Relaxed structures from a DFT study of the asymmetric 48.6° grain boundary (2 -5 0)/(-14 -1 8) (Σ87) in fluorite CoSi2

They can include metastable forms and reference structures, such as a clean host or a free molecule. Learned potentials proposed many of the starting structures, and made any amorphous part.

A form of the boundary (195 Co and 390 Si atoms), relaxed in r2SCAN:
585
Lattice="15.9466 0 0.0044 7.9733 14.3125 0.0061 -1.0244 0.3625 32.5244" pbc="T T T"
Co 0 0 0
Co 10.651 0.039 0.112
Si 3.971 4.228 0.234
Si 14.588 4.174 0.205
Si 17.253 4.194 0.182
Si 6.655 4.223 0.278
Si 9.321 4.218 0.283
Si 11.948 4.203 0.273
Co 5.34 8.379 0.495
Co 10.647 8.378 0.506
Co 15.928 8.389 0.495
Si 17.307 12.531 0.691
Si 9.317 12.58 0.732
Si 11.962 12.563 0.72
Si 14.595 12.551 0.661
Si 19.953 12.607 0.832
Co 2.61 2.432 0.88
Si 22.595 12.619 0.862
Co 13.257 2.461 1.029
Co 7.999 2.505 1.052
Si 3.981 6.677 1.23
Si 6.681 6.677 1.25
Si 14.602 6.66 1.216
Si 17.272 6.678 1.228
Si 9.312 6.648 1.271
Si 11.949 6.634 1.25
Co 18.613 10.825 1.441
Co 13.3 10.831 1.479
Co 7.98 10.869 1.543
Si 3.95 0.703 1.595
Si 6.68 0.698 1.572
Si 1.314 0.725 1.725
Si 14.606 0.737 1.743
Si 9.329 0.786 1.819
Si 11.928 0.773 1.876
Co 15.913 4.923 1.914
Co 5.336 4.982 2.013
Co 10.633 4.904 2.058
Si 9.302 9.111 2.228
Si 11.98 9.1 2.215
Si 17.273 9.124 2.211
Si 19.948 9.12 2.214
Si 6.664 9.107 2.264
Si 14.632 9.107 2.251
Co 15.969 13.283 2.34
Si 4.009 3.194 2.506
Co 10.641 13.304 2.495
Si 17.222 3.179 2.597
Co 21.234 13.375 2.619
Si 14.608 3.205 2.727
Si 6.672 3.266 2.746
Si 9.281 3.21 2.84
Si 11.965 3.184 2.818
Co 7.99 7.364 3.028
Co 13.286 7.36 2.974
Co 18.62 7.432 2.992
Co 5.333 1.478 3.226
Si 14.682 11.541 3.155
Si 12.033 11.616 3.206
Si 17.281 11.558 3.154
Si 19.927 11.558 3.198
Si 6.632 11.599 3.276
Si 9.261 11.637 3.256
Co 15.901 1.458 3.509
Si 17.25 5.697 3.592
Co 10.602 1.5 3.713
Si 14.622 5.627 3.69
Si 4.056 5.776 3.726
Si 9.311 5.617 3.79
Si 11.985 5.623 3.787
Si 6.634 5.686 3.791
Co 10.656 9.895 3.923
Si 14.538 14.06 3.86
Co 15.993 9.838 4.034
Co 21.242 9.826 3.967
Si 17.231 13.975 4.125
Si 12.024 14.059 4.114
Co 2.7 3.998 4.182
Si 9.35 14.112 4.178
Si 22.501 14.125 4.343
Si 19.922 14.082 4.393
Co 13.345 3.894 4.539
Co 7.92 3.892 4.645
Si 11.936 8.093 4.664
Si 14.65 8.065 4.672
Si 17.344 8.143 4.724
Si 9.333 8.172 4.681
Si 3.959 2.221 4.778
Si 6.66 8.122 4.783
Si 19.927 8.118 4.813
Co 18.58 12.267 4.891
Si 1.407 2.244 5.015
Co 13.513 12.396 5.002
Si 6.478 2.14 5.123
Co 7.873 12.449 5.082
Si 9.022 1.904 5.302
Si 14.684 2.197 5.317
Si 11.97 2.227 5.411
Co 15.98 6.333 5.422
Si 12.091 10.598 5.525
Co 10.677 6.336 5.583
Co 5.29 6.375 5.637
Si 9.275 10.669 5.581
Co 7.603 0.074 5.726
Si 19.895 10.531 5.693
Si 6.576 10.602 5.684
Si 14.707 10.567 5.749
Co 2.891 0.664 5.894
Si 4.057 4.432 5.922
Si 17.392 4.658 5.919
Si 17.33 10.487 5.856
Si 12.061 4.584 6.321
Si 14.723 4.599 6.25
Si 6.725 4.81 6.263
Si 9.198 4.823 6.369
Co 13.296 8.738 6.398
Co 8.004 9.015 6.438
Si 17.058 12.897 6.415
Co 13.175 0.569 6.471
Si 12.02 13.108 6.518
Si 9.404 13.298 6.463
Co 18.674 8.81 6.684
Si 19.793 12.898 6.695
Si 22.376 12.957 6.826
Co 4.754 2.392 6.866
Co 16.312 2.966 6.983
Si 17.357 7.079 6.95
Si 9.207 7.219 6.969
Co 10.666 11.448 7.122
Si 14.501 12.83 7.066
Si 14.69 7.049 7.199
Si 6.805 1.194 7.398
Si 2.538 2.593 7.446
Si 12.055 6.949 7.365
Si 15.338 1.012 7.483
Si 9.4 2.766 7.49
Co 21.153 11.17 7.456
Si 4.711 7.196 7.698
Co 16.093 11.233 7.712
Co 11.665 2.661 7.797
Si 11.822 9.68 7.762
Si 2.943 5.297 7.881
Si 14.665 9.451 7.94
Co 1.53 0.689 8.02
Co 5.202 4.847 7.969
Si 6.406 9.192 7.986
Co 13.439 5.17 8.141
Si 8.957 10.509 8.219
Si 3.909 0.645 8.351
Si 11.826 0.46 8.457
Si 18.034 12.697 8.503
Co 16.476 8.299 8.629
Si 13.611 2.284 8.743
Si 15.403 4.142 8.724
Co 18.571 10.519 8.667
Si 10.19 12.954 8.696
Si 7.431 4.436 8.786
Co 8.589 8.407 8.752
Co 12.485 12.707 8.782
Si 5.624 2.669 8.88
Co 22.013 14.381 8.966
Co 7.864 2.195 9.103
Si 19.007 8.368 9.105
Co 17.604 4.036 9.228
Si 17.072 6.214 9.23
Si 9.261 6.263 9.179
Si 10.811 8.287 9.342
Si 6.522 12.154 9.378
Co 11.47 6.152 9.547
Si 20.662 10.302 9.48
Si 14.718 12.306 9.467
Si 12.91 10.563 9.618
Si 10.159 1.979 9.716
Co 5.339 8.114 9.711
Si 8.234 14.173 9.732
Si 16.324 14.387 9.773
Si 2.112 1.868 9.93
Si 11.795 3.908 9.863
Si 3.847 3.952 10.013
Co 15.107 10.103 9.974
Co 8.74 11.917 10.05
Si 5.66 5.873 10.097
Co 18.502 14.057 10.173
Si 13.597 5.89 10.281
Co 4.341 1.738 10.447
Co 14.048 3.645 10.441
Si 7.43 7.779 10.523
Si 17.309 9.884 10.469
Si 15.445 7.941 10.55
Si 9.2 9.738 10.62
Co 7.864 5.535 10.721
Si 11.019 11.819 10.723
Si 18.982 11.804 10.657
Co 17.708 7.583 10.829
Si 20.738 13.745 10.787
Si 12.785 13.821 10.815
Si 14.487 1.373 10.95
Si 6.562 1.462 11.002
Si 8.324 3.344 11.144
Si 16.28 3.362 11.116
Co 11.474 9.61 11.115
Si 18.072 5.332 11.335
Si 10.146 5.369 11.331
Co 21.204 11.546 11.256
Co 15.006 13.554 11.369
Si 3.962 7.383 11.472
Si 11.882 7.36 11.5
Co 0.743 1.135 11.565
Co 10.544 3.141 11.644
Si 5.697 9.316 11.691
Si 13.691 9.362 11.706
Co 4.328 5.147 11.84
Si 7.452 11.259 11.865
Si 15.457 11.335 11.875
Co 14.12 7.1 12.044
Si 9.209 13.234 11.991
Si 17.227 13.297 11.991
Si 10.998 0.927 12.111
Si 2.997 0.935 12.155
Si 12.755 2.91 12.238
Co 7.895 9.04 12.328
Si 4.785 2.93 12.357
Si 14.526 4.844 12.429
Co 17.683 11.077 12.382
Si 6.542 4.876 12.48
Co 11.449 13.042 12.546
Co 13.203 0.68 12.677
Si 8.341 6.796 12.665
Si 16.358 6.856 12.657
Si 18.101 8.833 12.77
Co 7.001 2.659 12.883
Si 10.133 8.833 12.863
Co 16.74 4.612 12.991
Si 11.895 10.824 13.036
Si 19.879 10.804 12.991
Si 13.672 12.798 13.122
Si 21.644 12.779 13.143
Co 10.563 6.603 13.212
Si 7.461 0.442 13.304
Si 15.405 0.417 13.324
Si 1.238 2.395 13.445
Si 9.235 2.416 13.426
Co 4.354 8.585 13.384
Si 3.019 4.39 13.618
Si 11.001 4.363 13.582
Co 14.114 10.574 13.578
Co 7.913 12.52 13.724
Si 4.792 6.356 13.772
Si 12.783 6.356 13.791
Co 9.682 0.203 13.864
Co 3.449 2.172 14.041
Si 6.553 8.316 14.021
Si 14.554 8.339 13.965
Si 16.344 10.32 14.119
Co 13.217 4.114 14.151
Si 8.352 10.309 14.176
Si 10.131 12.288 14.302
Si 18.109 12.298 14.297
Co 7.001 6.094 14.382
Si 19.867 14.253 14.434
Co 16.78 8.094 14.515
Si 11.892 14.258 14.453
Si 5.674 1.912 14.616
Si 13.653 1.903 14.586
Co 10.572 10.07 14.744
Si 7.456 3.881 14.783
Si 15.43 3.878 14.75
Si 9.23 5.857 14.947
Si 17.21 5.859 14.904
Co 20.32 12.038 14.869
Co 14.111 14.01 15.029
Si 11.012 7.836 15.116
Si 18.986 7.839 15.12
Co 15.868 1.666 15.185
Co 9.678 3.635 15.321
Si 12.788 9.815 15.307
Si 20.757 9.815 15.287
Co 3.471 5.613 15.505
Si 6.584 11.779 15.454
Si 14.557 11.797 15.466
Si 8.352 13.759 15.611
Si 16.329 13.765 15.596
Co 13.232 7.589 15.683
Si 2.136 1.415 15.768
Si 10.123 1.42 15.762
Si 3.914 3.395 15.933
Si 11.892 3.382 15.893
Co 7.02 9.562 15.901
Co 16.779 11.55 16.014
Si 5.68 5.358 16.114
Si 13.663 5.359 16.052
Si 15.451 7.35 16.25
Co 10.566 13.519 16.193
Co 12.338 1.165 16.331
Si 7.453 7.334 16.275
Si 17.224 9.326 16.41
Co 6.125 3.134 16.511
Si 9.241 9.325 16.473
Co 15.884 5.121 16.624
Si 11.012 11.302 16.632
Si 18.991 11.289 16.592
Co 9.673 7.095 16.841
Si 12.781 13.264 16.762
Si 20.768 13.269 16.756
Si 6.575 0.919 16.929
Si 14.552 0.925 16.913
Co 19.433 9.071 17.02
Si 8.348 2.887 17.059
Si 16.32 2.904 17.07
Si 2.148 4.869 17.238
Si 10.117 4.869 17.218
Co 13.226 11.048 17.204
Co 7.036 13.018 17.34
Si 3.919 6.845 17.405
Si 11.892 6.848 17.409
Co 8.793 0.674 17.496
Si 5.694 8.825 17.621
Si 13.674 8.827 17.578
Co 2.584 2.646 17.656
Si 15.449 10.802 17.742
Co 12.333 4.614 17.781
Si 7.475 10.805 17.775
Si 9.251 12.781 17.938
Si 17.23 12.772 17.908
Co 6.125 6.59 18.009
Si 3.037 0.431 18.09
Si 11.013 0.426 18.071
Co 15.903 8.59 18.142
Si 4.796 2.386 18.228
Si 12.774 2.395 18.222
Si 14.552 4.375 18.348
Si 6.56 4.364 18.405
Co 9.688 10.57 18.374
Si 16.352 6.368 18.503
Co 19.455 12.512 18.483
Si 8.35 6.345 18.559
Si 10.121 8.328 18.733
Co 13.223 14.481 18.66
Co 14.992 2.164 18.801
Si 18.112 8.328 18.753
Co 8.791 4.11 18.946
Si 11.903 10.321 18.942
Si 19.886 10.294 18.906
Co 18.55 6.099 19.141
Si 13.669 12.268 19.098
Si 21.667 12.289 19.079
Si 15.444 14.242 19.221
Si 7.5 14.267 19.201
Co 12.341 8.081 19.313
Si 1.26 1.905 19.382
Si 9.232 1.886 19.402
Si 3.025 3.88 19.533
Si 11.01 3.86 19.488
Co 6.165 10.072 19.533
Co 15.903 12.025 19.641
Si 12.772 5.85 19.662
Si 4.803 5.851 19.755
Co 9.701 14.004 19.848
Si 6.547 7.828 19.867
Si 14.563 7.888 19.86
Co 11.455 1.642 19.979
Si 16.362 9.808 20.044
Co 5.221 3.607 20.143
Si 8.379 9.84 20.096
Co 15.01 5.644 20.196
Si 18.12 11.754 20.167
Si 10.15 11.774 20.287
Si 19.907 13.749 20.37
Si 11.906 13.757 20.414
Si 5.677 1.387 20.533
Si 13.695 1.45 20.534
Co 8.785 7.584 20.481
Si 7.448 3.349 20.65
Si 15.453 3.425 20.66
Co 18.576 9.537 20.684
Si 9.214 5.322 20.819
Si 17.208 5.368 20.833
Co 12.361 11.543 20.881
Si 11.022 7.324 21.024
Co 22.161 13.549 20.96
Si 18.943 7.301 21.052
Co 7.898 1.13 21.156
Si 12.758 9.315 21.193
Si 4.833 9.352 21.19
Co 1.7 3.138 21.268
Co 11.43 5.074 21.409
Si 6.624 11.322 21.408
Si 14.58 11.34 21.38
Si 16.342 13.222 21.522
Si 8.417 13.311 21.575
Si 2.166 0.939 21.737
Si 10.119 0.863 21.71
Co 5.196 7.1 21.695
Si 11.885 2.865 21.802
Co 15.04 9.149 21.804
Si 3.922 2.88 21.867
Si 13.704 4.945 21.905
Si 7.459 6.743 21.974
Si 15.475 6.905 22.001
Si 5.595 4.799 22.056
Co 8.857 11.039 22.084
Co 18.564 12.946 22.078
Si 9.307 8.794 22.244
Co 4.402 0.627 22.352
Si 17.244 8.811 22.428
Co 14.164 2.767 22.475
Si 19.058 10.732 22.511
Co 7.797 4.581 22.55
Si 20.793 12.816 22.595
Si 11.109 10.776 22.662
Si 6.58 0.297 22.752
Si 14.67 0.511 22.792
Co 17.566 6.57 22.814
Si 12.745 12.704 22.809
Si 9.994 4.121 22.906
Si 2.242 4.382 23.044
Co 11.434 8.531 22.977
Si 8.186 2.378 23.058
Si 16.382 2.53 23.146
Si 12.094 6.397 23.183
Si 13.644 8.421 23.345
Si 5.832 8.469 23.294
Co 5.3 10.648 23.296
Si 3.897 6.316 23.419
Co 15.04 12.489 23.421
Co 0.892 0.303 23.559
Si 17.281 12.014 23.645
Co 10.419 1.977 23.743
Si 15.474 10.248 23.738
Si 12.714 1.73 23.829
Co 14.316 6.276 23.773
Si 7.501 10.542 23.8
Si 9.293 12.4 23.781
Co 4.333 4.165 23.858
Co 6.428 6.385 23.896
Si 4.87 1.987 24.022
Si 11.078 14.224 24.068
Si 18.995 14.039 24.174
Si 13.947 4.175 24.306
Co 9.466 9.513 24.384
Si 16.499 5.492 24.538
Co 21.374 13.995 24.505
Si 8.239 5.233 24.585
Si 19.961 9.387 24.643
Co 17.703 9.836 24.556
Co 11.24 12.023 24.728
Co 6.811 3.451 24.812
Si 11.082 5.004 24.762
Si 18.193 7.488 24.826
Si 13.504 11.918 25.035
Si 7.566 13.672 25.041
Co 1.752 3.514 25.069
Si 20.366 12.091 25.079
Si 16.099 13.49 25.126
Si 10.849 7.735 25.159
Si 8.214 7.635 25.326
Co 12.239 3.236 25.402
Si 8.403 1.854 25.458
Co 6.592 11.718 25.541
Si 13.698 7.465 25.555
Si 5.547 7.605 25.574
Si 0.529 1.727 25.699
Co 18.15 12.292 25.659
Si 3.112 1.786 25.83
Co 4.231 5.874 25.84
Si 10.884 1.576 26.007
Si 13.501 1.386 26.061
Si 5.846 1.787 26.109
Co 14.9 5.668 26.087
Co 9.609 5.946 26.127
Co 9.729 14.115 26.054
Si 13.706 9.861 26.155
Si 10.844 10.1 26.203
Si 16.18 9.874 26.262
Si 8.181 10.085 26.274
Si 5.513 10.026 26.605
Si 18.847 10.252 26.603
Co 20.013 14.02 26.631
Si 5.574 4.197 26.668
Co 7.328 0.297 26.793
Si 8.198 4.116 26.776
Si 16.328 4.082 26.841
Si 3.009 4.153 26.832
Si 13.629 4.015 26.944
Co 12.227 8.348 26.942
Co 17.615 8.309 26.888
Si 10.813 4.086 27
Co 6.925 8.351 27.102
Si 10.934 12.457 27.114
Si 8.22 12.487 27.207
Si 13.882 12.78 27.222
Co 15.032 2.235 27.442
Si 16.426 12.544 27.402
Co 9.391 2.288 27.523
Si 21.497 12.439 27.51
Co 4.324 2.417 27.633
Si 2.977 6.566 27.711
Si 16.245 6.562 27.742
Si 18.946 12.463 27.747
Si 5.56 6.54 27.801
Si 13.571 6.512 27.844
Si 8.255 6.618 27.852
Si 10.968 6.591 27.861
Co 14.984 10.792 27.88
Co 9.559 10.79 27.986
Si 2.983 0.602 28.131
Si 0.404 0.559 28.182
Si 13.555 0.572 28.347
Co 20.204 10.686 28.343
Si 10.881 0.625 28.411
Si 5.673 0.709 28.399
Co 6.911 4.846 28.491
Co 12.248 4.789 28.601
Co 1.662 4.858 28.558
Si 8.366 0.624 28.665
Si 16.27 8.998 28.733
Si 10.919 9.061 28.738
Si 13.594 9.067 28.734
Si 18.848 8.908 28.798
Si 8.282 9.057 28.835
Co 12.302 13.184 28.811
Si 5.654 8.987 28.933
Co 7.003 13.226 29.015
Si 16.272 3.085 29.249
Si 13.643 3.047 29.269
Si 2.978 3.126 29.326
Si 10.871 3.068 29.319
Co 17.572 13.206 29.299
Si 5.624 3.126 29.37
Si 8.223 3.143 29.37
Co 4.284 7.252 29.532
Co 14.914 7.32 29.497
Co 9.619 7.324 29.551
Si 10.939 11.5 29.707
Si 13.624 11.474 29.684
Si 16.233 11.418 29.779
Si 8.297 11.479 29.798
Co 1.67 1.309 29.906
Si 5.682 11.505 29.927
Co 12.263 1.38 30.03
Si 18.895 11.49 30.019
Co 6.935 1.401 30.185
Si 2.956 5.564 30.31
Si 5.631 5.56 30.314
Si 8.272 5.577 30.273
Si 10.924 5.584 30.309
Si 13.603 5.573 30.297
Si 16.241 5.577 30.261
Co 17.569 9.702 30.512
Co 12.271 9.78 30.467
Co 6.991 9.761 30.61
Si 10.977 13.911 30.648
Si 13.576 13.898 30.706
Si 8.299 13.947 30.782
Si 21.591 13.959 30.799
Si 18.954 13.981 30.93
Co 14.924 3.815 30.982
Co 9.604 3.853 31.045
Si 16.224 13.986 30.952
Co 4.291 3.859 31.083
Si 5.632 8.006 31.296
Si 8.303 8.024 31.308
Si 10.955 8.05 31.274
Si 13.592 8.036 31.254
Si 16.223 8.007 31.275
Si 18.923 8.007 31.295
Co 9.647 12.223 31.496
Co 14.906 12.179 31.472
Co 20.294 12.252 31.645
Si 0.31 2.065 31.663
Si 2.951 2.077 31.693
Si 10.942 2.121 31.805
Si 13.587 2.104 31.792
Si 5.597 2.153 31.833
Si 8.31 2.133 31.864
Co 6.977 6.295 32.03
Co 12.258 6.306 32.019
Co 17.564 6.305 32.029
Si 13.584 10.466 32.242
Si 16.249 10.461 32.247
Si 5.651 10.49 32.343
Si 8.316 10.509 32.32
Si 10.956 10.481 32.251
Si 18.933 10.455 32.29
Co 12.253 14.645 32.413
